Relaxed structures from a DFT study of interstitial H in amorphous In-Zn oxide (In:Zn = 1:3)

They can include metastable forms and reference structures, such as a clean host or a free molecule. Learned potentials proposed many of the starting structures, and made any amorphous part.

A periodic cell (HIn18O81Zn54, charge +1), relaxed in r2SCAN:
154
Lattice="12.3602 0 0 0 12.3602 0 0 0 12.3602" pbc="T T T"
O 11.1 9.975 0.082
O 0.998 8.006 0.325
O 4.98 6.944 0.402
Zn 3.578 1.541 0.531
Zn 0.66 9.97 0.467
O 2.843 4.923 0.741
O 11.497 3.269 0.929
In 1.202 3.573 0.901
O 6.784 4.343 0.868
O 6.555 0.862 1.011
O 1.574 1.429 1.026
Zn 8.777 4.002 1.014
Zn 11.462 7.009 1.04
O 3.909 11.9 0.956
Zn 1.891 6.53 1.186
Zn 4.114 8.597 1.268
O 8.791 8.596 1.439
O 10.307 12.217 1.446
Zn 8.405 0.303 1.498
O 9.709 5.605 1.515
Zn 10.882 1.663 1.832
Zn 6.294 2.653 1.773
O 8.922 2.272 1.919
Zn 5.935 5.885 1.851
Zn 10.314 9.939 1.871
Zn 2.203 12.029 1.889
O 4.391 2.396 1.951
O 0.29 5.633 1.991
O 1.059 10.563 2.294
Zn 11.052 4.53 2.422
In 5.464 11.964 2.379
Zn 3.644 4.066 2.457
O 2.691 7.822 2.475
O 11.375 8.246 2.541
In 7.124 9.19 2.487
O 5.098 9.725 2.54
Zn 8.95 6.902 2.622
O 7.499 11.302 2.621
Zn 0.907 8.674 2.829
O 7.007 7.082 2.948
O 1.822 3.636 2.97
H 2.917 7.324 3.306
O 4.846 5.146 3.446
O 11.851 1.689 3.566
O 2.394 0.258 3.732
Zn 1.435 1.907 3.669
O 6.654 2.274 3.812
Zn 1.226 5.301 3.812
O 10.123 10.514 3.764
In 8.67 2.533 3.99
O 10.118 3.947 4.046
Zn 11.055 12.27 4.02
Zn 1.476 10.903 4.37
Zn 8.336 11.191 4.471
O 5.221 12.053 4.499
O 9.336 0.69 4.628
Zn 5.726 3.814 4.599
O 9.45 7.077 4.556
In 10.826 8.701 4.576
O 7.23 9.363 4.624
O 2.478 6.44 4.713
O 0.53 9.015 4.769
In 5.146 9.852 4.924
Zn 3.638 0.856 5.045
Zn 11.73 3.018 5.079
O 12.229 4.942 5.123
O 3.026 9.858 5.148
Zn 10.344 5.502 5.187
Zn 4.32 6.096 5.153
In 7.289 7.263 5.172
O 7.011 5.126 5.272
O 0.082 11.892 5.409
Zn 2.057 8.101 5.548
O 4.613 2.511 5.664
O 1.594 2.572 5.697
O 5.238 7.714 5.661
In 6.4 1.079 5.758
O 7.575 11.697 6.258
Zn 9.536 1.172 6.537
O 7.959 2.458 6.476
O 10.185 9.306 6.512
O 2.86 0.188 6.745
Zn 11.59 10.661 6.658
In 0.818 0.964 6.777
O 11.314 2.211 6.856
In 3.089 3.483 6.881
Zn 0.25 5.449 6.898
In 8.01 4.724 6.993
O 10.061 4.988 7.093
O 11.991 7.202 7.122
O 5.014 10.07 7.133
O 4.18 5.307 7.162
O 8.053 7.007 7.226
In 2.941 10.461 7.206
Zn 8.887 10.549 7.276
Zn 10.075 7.455 7.366
O 10.267 11.96 7.437
O 2.715 8.073 7.509
Zn 4.854 8.139 7.543
O 0.866 10.3 7.629
O 5.882 0.779 7.896
Zn 6.361 11.222 7.917
O 1.563 4.716 8.023
Zn 0.735 8.358 8.068
Zn 10.628 3.496 8.236
Zn 2.8 6.274 8.312
Zn 3.978 0.589 8.357
Zn 7.249 2.168 8.488
O 3.389 2.456 8.682
O 6.99 4.206 8.689
Zn 5.395 5.359 8.717
O 7.702 10.003 8.704
O 0.659 0.789 8.921
O 9.341 2.022 8.968
In 10.862 0.548 9.171
O 5.545 7.341 9.177
In 7.687 7.848 9.183
O 3.081 11.301 9.219
O 9.855 7.821 9.274
In 0.962 11.03 9.623
O 11.301 4.559 9.805
Zn 0.979 4.822 9.931
Zn 1.948 1.974 9.959
O 0.729 8.853 9.951
O 11.188 10.986 9.987
Zn 4.688 2.667 10.188
Zn 10.054 5.971 10.264
O 2.438 6.232 10.284
O 6.641 2.208 10.486
O 5.024 4.565 10.524
In 11.071 8.909 10.611
Zn 7.5 10.61 10.602
O 5.712 11.417 10.607
O 8.107 6.189 10.7
Zn 8.738 1.706 10.878
O 3.559 1.26 11.013
In 7.132 4.351 10.994
O 1.054 3.267 11.105
Zn 2.111 8.026 11.056
O 11.194 1.21 11.201
Zn 5.401 8.111 11.153
O 7.261 8.753 11.168
Zn 11.114 3.266 11.333
In 3.737 11.242 11.26
O 8.505 12.18 11.307
Zn 6.366 0.566 11.512
O 9.064 3.482 11.498
Zn 3.882 5.628 11.633
O 10.558 7.197 11.737
O 3.723 9.102 11.674
O 1.47 11.389 11.659
Zn 10.37 11.713 11.877
Zn 0.502 0.734 11.999
Zn 8.599 7.592 12.126

A periodic cell (HIn18O81Zn54, charge +1), relaxed in HSE06:
154
Lattice="12.3602 0 0 0 12.3602 0 0 0 12.3602" pbc="T T T"
O 11.087 9.989 0.068
O 0.988 8.014 0.32
O 4.978 6.939 0.401
Zn 3.577 1.522 0.534
Zn 0.646 9.979 0.464
O 2.811 4.927 0.731
O 11.511 3.27 0.927
In 1.206 3.556 0.897
O 6.792 4.342 0.859
O 6.549 0.849 1.031
O 1.574 1.427 1.02
Zn 8.776 4.009 1.001
Zn 11.45 7.023 1.044
O 3.91 11.891 0.968
Zn 1.861 6.53 1.193
Zn 4.106 8.583 1.271
O 8.77 8.598 1.444
O 10.298 12.225 1.437
Zn 8.401 0.305 1.515
O 9.706 5.611 1.521
Zn 10.879 1.667 1.837
Zn 6.294 2.649 1.775
O 8.923 2.28 1.92
O 4.394 2.434 1.912
Zn 5.944 5.882 1.856
Zn 10.297 9.948 1.864
Zn 2.204 12.038 1.903
O 0.274 5.656 2.014
O 1.061 10.568 2.291
Zn 3.632 4.079 2.446
Zn 11.051 4.534 2.414
In 5.472 11.93 2.372
O 2.675 7.819 2.471
O 11.357 8.269 2.539
In 7.122 9.175 2.508
O 5.107 9.711 2.539
Zn 8.959 6.91 2.634
O 7.497 11.281 2.618
Zn 0.894 8.686 2.827
O 1.811 3.642 2.959
O 7.015 7.077 2.963
H 2.881 7.316 3.303
O 4.849 5.132 3.449
O 11.848 1.696 3.571
O 2.392 0.274 3.739
Zn 1.43 1.923 3.688
O 6.675 2.281 3.823
Zn 1.213 5.298 3.823
O 10.123 10.525 3.769
In 8.681 2.529 3.979
O 10.107 3.95 4.043
Zn 11.055 12.28 4.047
Zn 1.478 10.911 4.369
Zn 8.334 11.192 4.462
O 5.233 12.046 4.486
O 9.338 0.708 4.639
Zn 5.74 3.812 4.607
O 9.462 7.09 4.569
In 10.821 8.72 4.566
O 7.213 9.356 4.63
O 2.479 6.457 4.685
O 0.519 9.014 4.768
In 5.138 9.846 4.921
Zn 3.648 0.839 5.053
Zn 11.703 3.018 5.085
O 12.222 4.933 5.134
Zn 4.317 6.109 5.133
Zn 10.336 5.497 5.196
In 7.292 7.265 5.181
O 3.026 9.866 5.152
O 7.004 5.141 5.298
O 0.093 11.902 5.422
Zn 2.059 8.11 5.539
O 4.627 2.499 5.67
O 1.624 2.568 5.714
O 5.244 7.715 5.653
In 6.406 1.082 5.752
O 7.588 11.705 6.245
O 7.944 2.453 6.494
O 10.197 9.317 6.5
Zn 9.533 1.176 6.553
Zn 11.604 10.667 6.667
O 2.857 0.179 6.751
In 0.828 0.974 6.776
O 11.328 2.205 6.859
In 3.111 3.472 6.888
Zn 0.245 5.443 6.907
In 8.002 4.73 7.002
O 10.04 4.96 7.088
O 4.998 10.067 7.116
O 4.178 5.293 7.166
O 8.058 7.014 7.23
O 11.987 7.187 7.162
In 2.94 10.465 7.205
Zn 8.903 10.555 7.286
Zn 10.077 7.49 7.376
O 10.276 11.963 7.444
O 2.712 8.06 7.502
Zn 4.843 8.137 7.534
O 0.88 10.293 7.634
O 5.883 0.76 7.882
Zn 6.371 11.207 7.86
O 1.566 4.704 8.023
Zn 0.747 8.357 8.074
Zn 10.617 3.489 8.242
Zn 2.797 6.258 8.31
Zn 3.984 0.577 8.357
Zn 7.237 2.167 8.477
O 3.409 2.45 8.678
O 6.993 4.206 8.687
Zn 5.403 5.362 8.722
O 7.693 9.999 8.688
O 0.669 0.781 8.911
O 9.367 2.001 8.959
In 10.885 0.54 9.169
O 5.552 7.343 9.164
In 7.687 7.845 9.181
O 3.084 11.286 9.223
O 9.848 7.847 9.286
In 0.972 11.025 9.618
O 11.3 4.561 9.811
Zn 1.967 1.976 9.947
Zn 0.98 4.814 9.931
O 0.723 8.859 9.955
O 11.207 10.985 9.975
Zn 4.699 2.666 10.195
Zn 10.057 5.985 10.268
O 2.44 6.233 10.285
O 6.652 2.204 10.481
O 5.038 4.562 10.531
In 11.077 8.919 10.612
Zn 7.478 10.608 10.581
O 8.106 6.182 10.687
O 5.7 11.409 10.658
Zn 8.741 1.708 10.85
O 3.57 1.257 11.01
In 7.139 4.35 10.989
O 1.062 3.254 11.103
Zn 2.106 8.026 11.056
O 7.262 8.746 11.15
O 11.201 1.202 11.192
Zn 5.4 8.111 11.152
Zn 11.115 3.259 11.332
In 3.732 11.236 11.266
O 8.493 12.182 11.29
Zn 6.384 0.565 11.524
O 9.063 3.48 11.49
Zn 3.881 5.614 11.636
O 1.474 11.387 11.647
O 10.553 7.217 11.735
O 3.722 9.102 11.676
Zn 10.35 11.724 11.87
Zn 0.512 0.728 11.99
Zn 8.599 7.605 12.116

A periodic cell (HIn18O81Zn54, charge -1), relaxed in r2SCAN:
154
Lattice="12.3602 0 0 0 12.3602 0 0 0 12.3602" pbc="T T T"
O 11.101 9.959 0.091
O 5.007 6.948 0.328
O 1.026 8.002 0.419
Zn 3.558 1.524 0.474
Zn 0.655 9.967 0.516
O 2.8 4.912 0.701
O 11.478 3.257 0.935
In 1.179 3.573 0.873
O 6.843 4.286 0.863
O 1.568 1.439 1
Zn 8.82 3.963 1.048
Zn 11.533 7.048 1.02
O 3.869 11.904 0.958
O 6.565 0.856 1.058
Zn 1.983 6.544 1.313
Zn 4.04 8.534 1.3
O 8.851 8.581 1.446
Zn 8.425 0.3 1.528
O 9.721 5.599 1.495
O 10.339 12.231 1.471
Zn 6.022 5.899 1.675
Zn 6.274 2.646 1.824
Zn 10.866 1.683 1.901
O 4.37 2.379 1.888
Zn 10.36 9.912 1.903
Zn 2.165 12.064 1.907
O 8.896 2.261 1.999
O 0.292 5.61 1.952
O 1.108 10.533 2.329
In 5.468 11.883 2.324
Zn 3.644 4.049 2.359
Zn 11.049 4.543 2.444
In 7.138 9.146 2.442
O 5.119 9.69 2.486
Zn 9.03 6.902 2.64
O 2.832 7.699 2.642
O 11.454 8.235 2.574
O 7.529 11.249 2.588
O 1.832 3.641 2.947
O 7.065 7.045 2.868
Zn 1.056 8.622 2.875
O 4.838 5.288 3.131
O 11.875 1.698 3.6
O 2.364 0.271 3.756
Zn 1.473 1.968 3.776
Zn 1.189 5.299 3.753
O 10.155 10.509 3.789
O 6.51 2.456 3.872
O 10.079 3.956 4.046
In 8.547 2.639 4.058
Zn 3.896 6.677 4.12
Zn 11.026 12.299 4.05
Zn 1.459 10.914 4.42
Zn 8.345 11.124 4.44
O 5.268 11.986 4.44
O 9.267 0.734 4.595
Zn 5.533 4.048 4.601
O 9.465 7.069 4.574
In 10.865 8.676 4.605
O 7.231 9.295 4.583
O 0.546 9.066 4.778
In 5.151 9.824 4.92
Zn 3.656 0.695 5.055
Zn 11.701 3.006 5.098
O 12.181 4.894 5.063
O 2.19 6.298 5.079
In 7.213 7.2 5.088
H 3.952 4.306 5.15
O 7.086 5.07 5.175
O 3.03 9.897 5.205
Zn 10.333 5.478 5.25
O 5.09 7.649 5.355
O 0.061 11.935 5.44
Zn 2.069 8.159 5.564
In 6.492 1.022 5.729
O 1.66 2.579 5.754
O 4.665 2.064 6.024
O 7.558 11.592 6.197
O 8.002 2.458 6.446
Zn 9.587 1.193 6.496
Zn 0.682 5.703 6.549
O 10.175 9.293 6.526
Zn 11.583 10.666 6.666
O 2.862 0.06 6.822
In 0.89 0.972 6.804
In 3.196 3.767 6.767
O 11.325 2.22 6.882
In 7.899 4.738 7.007
O 11.962 7.204 7
O 9.936 5.03 7.128
O 5.075 9.854 7.122
O 7.926 7.012 7.19
Zn 10.038 7.378 7.33
Zn 4.784 7.765 7.336
In 3.016 10.361 7.35
Zn 8.885 10.54 7.275
O 10.24 11.973 7.425
O 4.273 5.563 7.5
O 2.663 8.094 7.535
O 0.834 10.279 7.632
Zn 4.22 1.064 7.797
Zn 6.331 11.091 7.897
O 6.089 0.663 7.996
O 1.584 4.816 7.97
Zn 0.652 8.348 8.039
Zn 10.649 3.56 8.192
Zn 7.345 2.115 8.523
Zn 2.79 6.349 8.487
O 3.414 2.631 8.627
O 7.001 4.141 8.737
O 7.747 10.014 8.748
O 0.679 0.758 8.93
O 9.361 2.022 8.99
Zn 5.455 5.389 8.951
In 10.885 0.554 9.146
O 5.563 7.409 9.215
O 9.829 7.777 9.24
In 7.661 7.862 9.177
O 2.995 10.938 9.353
In 0.931 10.956 9.645
O 11.291 4.55 9.801
Zn 2.011 1.955 9.879
Zn 0.961 4.776 9.852
O 0.643 8.764 9.955
O 11.147 10.976 9.982
Zn 4.713 2.633 10.17
Zn 10.047 5.958 10.254
O 2.377 6.222 10.389
O 6.662 2.166 10.527
In 11.004 8.908 10.6
O 5.06 4.5 10.663
O 8.113 6.147 10.714
Zn 7.529 10.594 10.65
O 5.729 11.317 10.801
Zn 8.775 1.661 10.904
O 3.558 1.23 10.957
In 7.177 4.287 11.038
O 1.042 3.222 11.054
Zn 2.062 8.041 11.099
Zn 5.384 8.173 11.131
O 11.178 1.195 11.185
O 7.303 8.732 11.2
Zn 11.129 3.249 11.319
In 3.711 11.207 11.271
O 8.517 12.16 11.374
O 9.101 3.432 11.531
Zn 6.363 0.546 11.55
Zn 3.873 5.641 11.64
O 10.571 7.185 11.731
O 3.678 9.074 11.734
O 1.41 11.386 11.691
Zn 10.394 11.711 11.905
Zn 0.507 0.753 11.96
Zn 8.61 7.546 12.144

A periodic cell (HIn18O81Zn54, charge -1), relaxed in HSE06:
154
Lattice="12.3602 0 0 0 12.3602 0 0 0 12.3602" pbc="T T T"
O 11.084 9.971 0.081
O 5.004 6.938 0.329
O 1.023 8.011 0.422
Zn 3.557 1.505 0.474
Zn 0.638 9.977 0.515
O 2.776 4.907 0.694
O 11.49 3.259 0.934
In 1.18 3.559 0.872
O 6.848 4.288 0.856
O 1.57 1.439 0.993
Zn 8.818 3.968 1.038
Zn 11.528 7.054 1.024
O 3.873 11.894 0.96
O 6.564 0.839 1.074
Zn 1.962 6.538 1.316
Zn 4.037 8.522 1.3
Zn 8.423 0.3 1.55
O 9.721 5.599 1.506
O 8.827 8.574 1.452
O 10.332 12.242 1.462
Zn 6.015 5.89 1.69
Zn 6.281 2.638 1.826
Zn 10.862 1.689 1.905
O 4.381 2.405 1.851
Zn 10.34 9.907 1.895
Zn 2.169 12.066 1.912
O 8.895 2.268 2.004
O 0.285 5.623 1.969
Zn 3.632 4.048 2.347
O 1.112 10.534 2.325
In 5.477 11.85 2.311
Zn 11.051 4.544 2.443
In 7.134 9.13 2.464
O 5.13 9.677 2.478
O 2.824 7.689 2.637
O 11.438 8.25 2.57
O 7.528 11.227 2.584
Zn 9.027 6.901 2.651
O 1.823 3.639 2.939
O 7.064 7.038 2.886
Zn 1.049 8.628 2.868
O 4.83 5.269 3.146
O 11.869 1.703 3.605
O 2.361 0.279 3.756
Zn 1.467 1.974 3.792
Zn 1.181 5.287 3.766
O 10.151 10.515 3.787
O 6.535 2.461 3.878
O 10.069 3.955 4.049
In 8.562 2.627 4.056
Zn 3.891 6.667 4.126
Zn 11.027 12.303 4.068
Zn 1.46 10.914 4.417
Zn 8.339 11.122 4.432
O 5.278 11.966 4.42
O 9.272 0.741 4.604
Zn 5.543 4.041 4.614
O 9.475 7.08 4.583
In 10.858 8.691 4.59
O 7.214 9.288 4.591
O 0.533 9.062 4.773
In 5.139 9.818 4.922
Zn 3.67 0.663 5.049
Zn 11.687 3.004 5.108
O 12.173 4.888 5.07
O 2.179 6.309 5.078
In 7.209 7.205 5.099
H 3.93 4.305 5.175
O 7.069 5.093 5.212
O 3.027 9.9 5.212
Zn 10.325 5.475 5.255
O 5.089 7.655 5.353
O 0.07 11.939 5.448
Zn 2.058 8.168 5.571
In 6.499 1.026 5.722
O 1.666 2.572 5.769
O 4.679 2.052 5.994
O 7.565 11.603 6.187
O 7.997 2.454 6.447
Zn 9.586 1.195 6.512
Zn 0.674 5.711 6.548
O 10.183 9.305 6.51
Zn 11.594 10.669 6.673
O 2.865 0.054 6.823
In 0.899 0.97 6.802
In 3.186 3.775 6.777
O 11.333 2.212 6.887
In 7.903 4.752 7.016
O 11.963 7.203 7.033
O 9.926 5.017 7.127
O 5.06 9.862 7.109
O 7.934 7.022 7.195
Zn 10.042 7.414 7.337
Zn 4.772 7.767 7.334
Zn 8.896 10.548 7.28
In 3.014 10.365 7.356
O 10.25 11.973 7.433
O 4.272 5.563 7.514
O 2.662 8.095 7.54
O 0.843 10.28 7.639
Zn 4.228 1.079 7.765
Zn 6.338 11.091 7.858
O 6.092 0.663 7.982
O 1.583 4.817 7.968
Zn 0.663 8.354 8.054
Zn 10.645 3.557 8.195
Zn 7.347 2.12 8.506
Zn 2.789 6.342 8.492
O 3.432 2.637 8.613
O 7.008 4.144 8.731
O 7.738 10.014 8.732
O 0.687 0.754 8.919
O 9.379 2.005 8.977
Zn 5.47 5.397 8.951
In 10.903 0.547 9.144
O 5.577 7.413 9.209
In 7.664 7.867 9.175
O 9.825 7.801 9.251
O 2.99 10.92 9.36
In 0.937 10.954 9.646
O 11.29 4.552 9.808
Zn 2.033 1.958 9.863
Zn 0.958 4.773 9.855
O 0.638 8.773 9.966
O 11.163 10.976 9.974
Zn 4.725 2.635 10.167
Zn 10.05 5.971 10.257
O 2.377 6.224 10.393
O 6.674 2.167 10.522
In 11.01 8.916 10.604
Zn 7.508 10.595 10.63
O 5.075 4.5 10.662
O 8.112 6.14 10.704
O 5.721 11.318 10.834
O 3.571 1.234 10.949
Zn 8.775 1.666 10.875
In 7.182 4.286 11.038
O 1.052 3.21 11.051
Zn 2.06 8.042 11.104
Zn 5.389 8.164 11.133
O 11.184 1.189 11.173
O 7.307 8.729 11.182
Zn 11.128 3.242 11.319
In 3.712 11.198 11.27
O 8.507 12.163 11.351
O 9.098 3.431 11.526
Zn 6.383 0.547 11.557
Zn 3.871 5.621 11.643
O 10.568 7.202 11.73
O 3.684 9.073 11.733
O 1.411 11.387 11.683
Zn 0.52 0.757 11.946
Zn 10.376 11.723 11.9
Zn 8.612 7.555 12.133

A periodic cell (HIn18O81Zn54, charge +1), relaxed in r2SCAN:
154
Lattice="12.3602 0 0 0 12.3602 0 0 0 12.3602" pbc="T T T"
O 5.176 6.658 0.079
O 11.217 9.94 0.127
O 1.095 7.847 0.419
Zn 0.759 9.818 0.475
Zn 3.564 1.459 0.558
O 2.912 4.775 0.743
O 6.812 4.209 0.841
H 4.572 7.094 0.805
In 1.185 3.577 0.926
O 6.611 0.845 0.995
O 11.488 3.216 0.951
Zn 8.806 3.925 1.021
Zn 11.62 7.03 1.003
O 3.931 11.777 0.969
O 1.572 1.368 1.085
Zn 2.163 6.517 1.393
O 8.78 8.647 1.446
O 10.342 12.182 1.444
O 9.654 5.575 1.513
Zn 3.632 9.37 1.503
Zn 8.443 0.286 1.555
Zn 6.324 2.599 1.833
Zn 6.077 5.755 1.778
Zn 10.887 1.631 1.89
O 0.346 5.556 1.883
O 3.742 7.487 1.945
Zn 10.33 9.928 1.876
Zn 2.207 11.978 1.931
O 8.938 2.236 1.991
O 4.422 2.127 2.07
O 1.803 10.062 2.13
Zn 3.705 3.879 2.42
Zn 11.044 4.553 2.379
In 7.076 9.231 2.485
In 5.468 12.11 2.45
Zn 8.967 6.94 2.586
O 11.458 8.238 2.565
O 5.108 9.931 2.701
O 7.501 11.343 2.678
O 6.98 7.092 2.852
O 1.869 3.614 3.007
Zn 1.006 8.459 3.04
O 4.868 5.1 3.29
O 11.863 1.67 3.606
Zn 1.432 1.893 3.694
O 2.338 0.197 3.757
O 6.642 2.346 3.85
Zn 1.179 5.28 3.767
Zn 4.121 6.892 3.788
O 10.139 10.546 3.763
O 10.177 3.948 4.042
O 2.088 6.966 4.024
In 8.656 2.6 4.053
Zn 11.041 12.293 4.132
O 9.454 7.082 4.52
Zn 8.341 11.195 4.489
In 10.798 8.728 4.574
O 7.258 9.319 4.626
Zn 1.528 10.925 4.563
O 5.191 12.141 4.568
O 9.324 0.73 4.668
Zn 5.666 3.937 4.66
O 0.473 9.188 4.85
In 5.178 9.916 4.948
Zn 3.593 0.913 5.082
Zn 11.742 3.024 5.098
Zn 10.382 5.527 5.148
In 7.224 7.211 5.098
O 12.288 4.94 5.16
O 7.161 5.076 5.182
O 3.041 9.838 5.202
O 5.095 7.665 5.333
O 0.077 11.929 5.491
Zn 1.991 8.109 5.586
O 1.676 2.525 5.717
O 4.619 2.567 5.698
In 6.398 1.118 5.774
O 7.539 11.673 6.247
O 7.981 2.463 6.501
O 10.171 9.314 6.514
Zn 9.569 1.183 6.572
O 2.852 0.105 6.739
Zn 11.622 10.621 6.693
In 0.846 0.982 6.841
O 11.347 2.223 6.878
In 3.11 3.531 6.925
In 8.048 4.745 6.988
Zn 0.083 5.395 7.013
O 10.124 4.982 7.08
O 11.973 7.215 7.097
O 5.047 9.902 7.138
O 8.025 6.992 7.182
Zn 4.791 7.858 7.299
In 2.987 10.37 7.269
Zn 8.874 10.56 7.262
O 4.153 5.307 7.354
Zn 10.049 7.487 7.359
O 10.274 11.945 7.448
O 2.663 7.978 7.453
O 0.887 10.24 7.682
O 5.883 0.743 7.894
Zn 6.332 11.158 7.903
O 1.482 4.669 8.048
Zn 0.715 8.306 8.127
Zn 3.975 0.558 8.306
Zn 10.616 3.471 8.269
Zn 2.758 6.215 8.38
Zn 7.28 2.147 8.483
O 3.364 2.395 8.687
O 7.068 4.191 8.693
O 7.715 9.977 8.69
Zn 5.441 5.32 8.769
O 0.665 0.74 8.963
O 9.372 1.988 8.968
O 5.534 7.328 9.082
In 10.869 0.495 9.196
In 7.652 7.824 9.161
O 3.091 11.278 9.22
O 9.838 7.784 9.282
In 0.975 10.981 9.662
O 11.279 4.54 9.838
Zn 1.953 1.94 9.988
Zn 0.941 4.769 9.96
O 0.746 8.788 10.016
O 11.192 10.929 10.005
Zn 4.733 2.538 10.147
Zn 10.038 5.955 10.303
O 2.402 6.164 10.325
O 6.691 2.134 10.459
O 5.059 4.414 10.5
In 11.061 8.879 10.624
Zn 7.531 10.574 10.577
O 5.739 11.392 10.572
O 8.101 6.157 10.723
Zn 8.757 1.649 10.878
O 3.562 1.214 11.048
In 7.158 4.294 10.988
O 1.032 3.209 11.135
Zn 2.151 7.954 11.125
Zn 5.36 8.149 11.096
O 11.208 1.16 11.215
O 7.248 8.729 11.155
In 3.768 11.234 11.232
O 8.553 12.118 11.284
Zn 11.123 3.212 11.35
Zn 6.421 0.501 11.517
O 9.084 3.42 11.506
Zn 3.829 5.41 11.544
O 3.722 9.111 11.685
O 1.483 11.349 11.692
O 10.551 7.197 11.778
Zn 10.407 11.663 11.896
Zn 0.511 0.693 12.03
Zn 8.577 7.583 12.137

A periodic cell (HIn18O81Zn54, charge +1), relaxed in HSE06:
154
Lattice="12.3602 0 0 0 12.3602 0 0 0 12.3602" pbc="T T T"
O 5.163 6.663 0.084
O 11.21 9.949 0.116
O 1.1 7.854 0.416
Zn 0.754 9.825 0.468
Zn 3.558 1.449 0.564
O 2.891 4.768 0.729
O 6.81 4.208 0.836
H 4.561 7.091 0.805
O 11.494 3.214 0.946
In 1.18 3.57 0.925
O 6.604 0.835 1.017
Zn 8.795 3.923 1.01
Zn 11.629 7.049 1.001
O 3.933 11.777 0.979
O 1.569 1.368 1.085
Zn 2.156 6.51 1.381
O 10.339 12.184 1.44
O 9.637 5.574 1.516
O 8.762 8.644 1.453
Zn 3.623 9.358 1.499
Zn 8.442 0.282 1.563
Zn 6.318 2.596 1.838
Zn 6.073 5.753 1.782
Zn 10.883 1.632 1.893
O 0.336 5.562 1.882
O 3.732 7.479 1.942
Zn 10.317 9.928 1.87
Zn 2.217 11.981 1.947
O 8.938 2.236 1.99
O 4.422 2.151 2.057
O 1.797 10.067 2.123
Zn 3.688 3.886 2.412
Zn 11.034 4.557 2.362
In 5.478 12.079 2.443
In 7.075 9.217 2.503
Zn 8.968 6.94 2.598
O 11.452 8.255 2.567
O 5.113 9.917 2.697
O 7.5 11.321 2.673
O 6.982 7.088 2.865
O 1.852 3.622 2.997
Zn 0.998 8.476 3.046
O 4.863 5.092 3.288
O 11.857 1.675 3.611
Zn 1.424 1.907 3.708
O 2.333 0.21 3.766
Zn 1.16 5.288 3.763
Zn 4.114 6.881 3.784
O 10.14 10.552 3.767
O 6.661 2.36 3.861
In 8.666 2.587 4.04
O 10.157 3.952 4.034
O 2.08 6.97 4.023
Zn 11.041 12.299 4.154
O 9.464 7.094 4.529
Zn 8.34 11.195 4.482
In 10.794 8.741 4.567
O 7.239 9.314 4.631
Zn 1.53 10.938 4.582
O 5.206 12.136 4.555
O 9.328 0.743 4.679
Zn 5.677 3.943 4.664
O 0.463 9.192 4.856
In 5.165 9.906 4.936
Zn 3.603 0.902 5.088
Zn 11.706 3.026 5.097
In 7.221 7.217 5.106
O 12.274 4.933 5.155
O 7.147 5.1 5.214
Zn 10.364 5.519 5.157
O 3.039 9.845 5.21
O 5.093 7.669 5.328
O 0.083 11.939 5.505
Zn 1.994 8.119 5.579
O 1.707 2.52 5.732
O 4.633 2.559 5.701
In 6.402 1.121 5.769
O 7.561 11.685 6.239
O 7.965 2.458 6.515
O 10.183 9.32 6.505
Zn 9.56 1.184 6.591
O 2.848 0.098 6.742
Zn 11.636 10.622 6.7
In 0.851 0.994 6.837
O 11.358 2.222 6.876
In 3.131 3.513 6.933
In 8.037 4.755 6.998
Zn 0.103 5.397 6.996
O 10.098 4.96 7.074
O 11.97 7.202 7.134
O 5.034 9.909 7.117
O 8.027 7.001 7.189
Zn 4.785 7.871 7.296
In 2.989 10.378 7.271
Zn 8.894 10.565 7.275
O 4.156 5.28 7.365
Zn 10.052 7.511 7.372
O 2.664 7.964 7.449
O 10.288 11.946 7.457
O 0.903 10.235 7.686
Zn 6.348 11.147 7.847
O 5.882 0.727 7.878
O 1.486 4.66 8.044
Zn 0.73 8.305 8.131
Zn 3.978 0.55 8.305
Zn 10.61 3.47 8.269
Zn 2.761 6.195 8.374
Zn 7.267 2.148 8.472
O 3.382 2.388 8.687
O 7.07 4.192 8.693
O 7.709 9.977 8.68
Zn 5.449 5.326 8.777
O 0.675 0.735 8.95
O 9.396 1.966 8.958
O 5.545 7.332 9.07
In 10.894 0.488 9.193
In 7.654 7.827 9.16
O 3.095 11.266 9.224
O 9.832 7.808 9.296
In 0.983 10.977 9.657
O 11.277 4.54 9.842
Zn 1.969 1.943 9.979
Zn 0.939 4.762 9.956
O 0.74 8.795 10.019
O 11.209 10.928 9.996
Zn 4.741 2.541 10.157
Zn 10.042 5.968 10.308
O 2.406 6.163 10.322
O 6.699 2.13 10.453
O 5.075 4.413 10.508
In 11.068 8.888 10.625
Zn 7.508 10.574 10.563
O 5.728 11.387 10.625
O 8.101 6.15 10.713
Zn 8.76 1.647 10.848
O 3.571 1.214 11.049
In 7.167 4.292 10.984
O 1.04 3.201 11.133
Zn 2.147 7.954 11.118
Zn 5.363 8.152 11.1
O 7.252 8.721 11.139
O 11.216 1.15 11.206
In 3.763 11.235 11.238
Zn 11.12 3.204 11.347
O 8.541 12.118 11.283
Zn 6.436 0.505 11.529
O 9.079 3.414 11.499
Zn 3.832 5.403 11.543
O 3.721 9.117 11.681
O 1.486 11.35 11.676
O 10.554 7.215 11.776
Zn 10.395 11.671 11.891
Zn 0.521 0.691 12.025
Zn 8.582 7.588 12.13
